Relaxed structures: BaCa2Br6

A uniaxial stress strained BaCa2Br6 along [0001]. Positive strain is tensile. Indices refer to the conventional cell of the ordered crystal (P-31m). The atoms and the rest of the lattice relaxed, so that the only stress is the imposed one.

BaCa2Br6 (P-31m), relaxed in LDA (GPAW):
{"group": "P-31m", "cell": {"a": 7.269, "c": 6.651}, "sites": [["Ba", "1a", 0, 0, 0], ["Br", "6k", 0, 0.3658, 0.256], ["Ca", "2d", "1/3", "2/3", 0.5]]}

BaCa2Br6 (P-31m), -1.2% uniaxial strain along [0001], relaxed in HSE06 (our DFT code):
{"group": "P-31m", "cell": {"a": 7.502, "c": 6.886}, "sites": [["Ba", "1a", 0, 0, 0], ["Br", "6k", 0, 0.3579, 0.2653], ["Ca", "2d", "1/3", "2/3", 0.5]]}

BaCa2Br6 (P-31m), -1.2% uniaxial strain along [0001], relaxed in PBEsol (our DFT code):
{"group": "P-31m", "cell": {"a": 7.39, "c": 6.749}, "sites": [["Ba", "1a", 0, 0, 0], ["Br", "6k", 0, 0.3606, 0.2609], ["Ca", "2d", "1/3", "2/3", 0.5]]}

BaCa2Br6 (P-31m), -1.2% uniaxial strain along [0001], relaxed in r2SCAN (our DFT code):
{"group": "P-31m", "cell": {"a": 7.472, "c": 6.851}, "sites": [["Ba", "1a", 0, 0, 0], ["Br", "6k", 0, 0.3599, 0.2631], ["Ca", "2d", "1/3", "2/3", 0.5]]}

BaCa2Br6 (P-31m), +1.2% uniaxial strain along [0001], relaxed in HSE06 (our DFT code):
{"group": "P-31m", "cell": {"a": 7.444, "c": 7.054}, "sites": [["Ba", "1a", 0, 0, 0], ["Br", "6k", 0, 0.3566, 0.2678], ["Ca", "2d", "1/3", "2/3", 0.5]]}

BaCa2Br6 (P-31m), +1.2% uniaxial strain along [0001], relaxed in PBEsol (our DFT code):
{"group": "P-31m", "cell": {"a": 7.332, "c": 6.913}, "sites": [["Ba", "1a", 0, 0, 0], ["Br", "6k", 0, 0.359, 0.2638], ["Ca", "2d", "1/3", "2/3", 0.5]]}

BaCa2Br6 (P-31m), +1.2% uniaxial strain along [0001], relaxed in r2SCAN (our DFT code):
{"group": "P-31m", "cell": {"a": 7.415, "c": 7.018}, "sites": [["Ba", "1a", 0, 0, 0], ["Br", "6k", 0, 0.3585, 0.2658], ["Ca", "2d", "1/3", "2/3", 0.5]]}

BaCa2Br6 (P-31m), +2.4% uniaxial strain along [0001], relaxed in HSE06 (our DFT code):
{"group": "P-31m", "cell": {"a": 7.416, "c": 7.137}, "sites": [["Ba", "1a", 0, 0, 0], ["Br", "6k", 0, 0.3558, 0.2692], ["Ca", "2d", "1/3", "2/3", 0.5]]}

BaCa2Br6 (P-31m), +2.4% uniaxial strain along [0001], relaxed in PBEsol (our DFT code):
{"group": "P-31m", "cell": {"a": 7.304, "c": 6.995}, "sites": [["Ba", "1a", 0, 0, 0], ["Br", "6k", 0, 0.358, 0.2653], ["Ca", "2d", "1/3", "2/3", 0.5]]}

BaCa2Br6 (P-31m), +2.4% uniaxial strain along [0001], relaxed in r2SCAN (our DFT code):
{"group": "P-31m", "cell": {"a": 7.388, "c": 7.101}, "sites": [["Ba", "1a", 0, 0, 0], ["Br", "6k", 0, 0.3575, 0.2673], ["Ca", "2d", "1/3", "2/3", 0.5]]}

BaCa2Br6 (P-31m), +2.4% uniaxial strain along [0001], relaxed in LDA (GPAW):
{"group": "P-31m", "cell": {"a": 7.212, "c": 6.811}, "sites": [["Ba", "1a", 0, 0, 0], ["Br", "6k", 0, 0.3644, 0.2588], ["Ca", "2d", "1/3", "2/3", 0.5]]}

BaCa2Br6 (P-31m), +2.4% uniaxial strain along [0001], other dimensions held, relaxed in HSE06 (our DFT code):
{"group": "P-31m", "cell": {"a": 7.473, "c": 7.137}, "sites": [["Ba", "1a", 0, 0, 0], ["Br", "6k", 0, 0.3551, 0.2705], ["Ca", "2d", "1/3", "2/3", 0.5]]}

BaCa2Br6 (P-31m), +2.4% uniaxial strain along [0001], other dimensions held, relaxed in PBEsol (our DFT code):
{"group": "P-31m", "cell": {"a": 7.361, "c": 6.995}, "sites": [["Ba", "1a", 0, 0, 0], ["Br", "6k", 0, 0.3569, 0.267], ["Ca", "2d", "1/3", "2/3", 0.5]]}

BaCa2Br6 (P-31m), +2.4% uniaxial strain along [0001], other dimensions held, relaxed in r2SCAN (our DFT code):
{"group": "P-31m", "cell": {"a": 7.444, "c": 7.101}, "sites": [["Ba", "1a", 0, 0, 0], ["Br", "6k", 0, 0.3568, 0.2687], ["Ca", "2d", "1/3", "2/3", 0.5]]}
